Relaxed surfaces of CoRuSiAl (P21)

Miller indices refer to the conventional cell with roughly a = 4.7 Å, b = 4.7 Å, c = 4.7 Å, beta = 90.0°. A slab's termination, or an adsorbate's site, needn't be the most stable one. Unless it was free, the lattice is the bulk crystal's, which may come from another functional.

A (010) slab (8 Al, 8 Co, 8 Ru and 8 Si atoms), relaxed in RPBE with the first 16 atoms held:
32
Lattice="6.5114 0 0 -0.0855 6.718 0 0 0 22.5483" pbc="T T F"
Al 0.9 1.601 6.038
Al 4.113 4.96 6.038
Co 3.22 2.565 6.213
Co 6.433 5.924 6.213
Si 4.71 0.751 6.828
Si 1.412 4.11 6.828
Ru 5.633 3.16 7.005
Ru 2.334 6.519 7.005
Co 0.054 0.852 8.314
Co 3.267 4.211 8.314
Al 2.436 1.927 8.377
Al 5.649 5.286 8.377
Si 5.055 2.532 9.29
Si 1.757 5.891 9.29
Ru 4.1 0.14 9.381
Ru 0.802 3.499 9.381
Al 0.772 1.427 10.701
Co 3.167 2.49 10.669
Al 3.985 4.786 10.701
Co 6.38 5.849 10.669
Si 4.672 0.811 11.69
Ru 5.622 3.215 11.682
Si 1.374 4.17 11.69
Ru 2.324 6.574 11.682
Co 0.114 0.791 12.951
Co 3.327 4.15 12.951
Al 2.395 1.922 13.17
Al 5.608 5.281 13.17
Si 5.009 2.395 13.865
Si 1.711 5.754 13.865
Ru 3.993 0.179 13.989
Ru 0.695 3.538 13.989

A (010) slab (8 Al, 8 Co, 8 Ru and 8 Si atoms), relaxed in RPBE with the first 18 atoms held:
32
Lattice="6.5114 0 0 -0.0855 6.718 0 0 0 22.5483" pbc="T T F"
Ru 3.993 0.188 6.051
Si 5.011 2.392 6.147
Ru 0.695 3.547 6.051
Si 1.712 5.751 6.147
Al 2.4 1.942 6.867
Al 5.613 5.301 6.867
Co 0.096 0.811 7.087
Co 3.309 4.17 7.087
Ru 5.624 3.219 8.314
Ru 2.325 6.578 8.314
Si 4.669 0.827 8.405
Si 1.371 4.186 8.405
Al 0.777 1.432 9.318
Al 3.99 4.791 9.318
Co 3.159 2.507 9.381
Co 6.372 5.866 9.381
Ru 4.1 0.14 10.667
Ru 0.802 3.499 10.667
Si 5.042 2.536 10.778
Si 1.744 5.895 10.778
Al 2.417 1.866 11.61
Al 5.63 5.225 11.61
Co 0.028 0.87 11.704
Co 3.241 4.229 11.704
Ru 5.623 3.156 13.047
Ru 2.324 6.515 13.047
Si 4.704 0.74 13.209
Si 1.406 4.099 13.209
Co 3.209 2.557 13.787
Co 6.422 5.916 13.787
Al 0.893 1.598 13.988
Al 4.106 4.957 13.988

A (010) slab with H added as an adsorbate (8 Al, 8 Co, 1 H, 8 Ru and 8 Si atoms, net moment 1.8 μB), relaxed in RPBE with the first 18 atoms held:
33
Lattice="6.5114 0 0 -0.0855 6.718 0 0 0 22.5483" pbc="T T F"
Ru 3.993 0.188 6.051
Si 5.011 2.392 6.147
Ru 0.695 3.547 6.051
Si 1.712 5.751 6.147
Al 2.4 1.942 6.867
Al 5.613 5.301 6.867
Co 0.096 0.811 7.087
Co 3.309 4.17 7.087
Ru 5.624 3.219 8.314
Ru 2.325 6.578 8.314
Si 4.669 0.827 8.405
Si 1.371 4.186 8.405
Al 0.777 1.432 9.318
Al 3.99 4.791 9.318
Co 3.159 2.507 9.381
Co 6.372 5.866 9.381
Ru 4.1 0.14 10.667
Ru 0.802 3.499 10.667
Si 5.041 2.548 10.797
Si 1.74 5.901 10.769
Al 2.43 1.885 11.63
Al 5.631 5.216 11.601
Co 0.033 0.871 11.706
Co 3.241 4.239 11.664
Ru 2.319 6.507 13.038
Ru 5.667 3.181 13.094
Si 4.703 0.706 13.165
Si 1.456 4.078 13.221
Co 6.41 5.911 13.772
Co 3.213 2.468 13.854
Al 4.06 4.931 13.926
Al 0.899 1.583 14.005
H 4.652 3.135 14.582

A (010) slab with H added as an adsorbate (8 Al, 8 Co, 1 H, 8 Ru and 8 Si atoms, net moment 1.5 μB), relaxed in RPBE with the first 18 atoms held:
33
Lattice="6.5114 0 0 -0.0855 6.718 0 0 0 22.5483" pbc="T T F"
Ru 3.993 0.188 6.051
Si 5.011 2.392 6.147
Ru 0.695 3.547 6.051
Si 1.712 5.751 6.147
Al 2.4 1.942 6.867
Al 5.613 5.301 6.867
Co 0.096 0.811 7.087
Co 3.309 4.17 7.087
Ru 5.624 3.219 8.314
Ru 2.325 6.578 8.314
Si 4.669 0.827 8.405
Si 1.371 4.186 8.405
Al 0.777 1.432 9.318
Al 3.99 4.791 9.318
Co 3.159 2.507 9.381
Co 6.372 5.866 9.381
Ru 4.1 0.14 10.667
Ru 0.802 3.499 10.667
Si 5.042 2.534 10.789
Si 1.749 5.887 10.768
Al 2.419 1.871 11.605
Al 5.636 5.226 11.602
Co 0.037 0.877 11.724
Co 3.281 4.22 11.681
Ru 2.319 6.51 13.038
Si 4.69 0.707 13.149
Ru 5.672 3.189 13.137
Si 1.474 4.106 13.2
Co 3.232 2.53 13.769
Co 6.432 5.929 13.765
Al 0.933 1.62 13.998
Al 4.096 4.956 13.966
H 5.973 2.747 14.734

A (010) slab with H added as an adsorbate (8 Al, 8 Co, 1 H, 8 Ru and 8 Si atoms, net moment 0.1 μB), relaxed in RPBE with the first 16 atoms held:
33
Lattice="6.5114 0 0 -0.0855 6.718 0 0 0 22.5483" pbc="T T F"
Al 0.9 1.601 6.038
Al 4.113 4.96 6.038
Co 3.22 2.565 6.213
Co 6.433 5.924 6.213
Si 4.71 0.751 6.828
Si 1.412 4.11 6.828
Ru 5.633 3.16 7.005
Ru 2.334 6.519 7.005
Co 0.054 0.852 8.314
Co 3.267 4.211 8.314
Al 2.436 1.927 8.377
Al 5.649 5.286 8.377
Si 5.055 2.532 9.29
Si 1.757 5.891 9.29
Ru 4.1 0.14 9.381
Ru 0.802 3.499 9.381
Al 0.778 1.425 10.703
Co 3.166 2.481 10.667
Al 3.987 4.78 10.698
Co 6.381 5.856 10.685
Si 4.682 0.803 11.693
Ru 5.623 3.215 11.673
Si 1.373 4.161 11.686
Ru 2.328 6.558 11.68
Co 3.327 4.139 12.948
Co 0.141 0.794 12.984
Al 2.421 1.916 13.119
Al 5.611 5.275 13.178
Si 4.941 2.413 13.842
Si 1.72 5.707 13.863
Ru 3.996 0.168 13.988
Ru 0.687 3.485 14.001
H 0.804 1.664 14.261
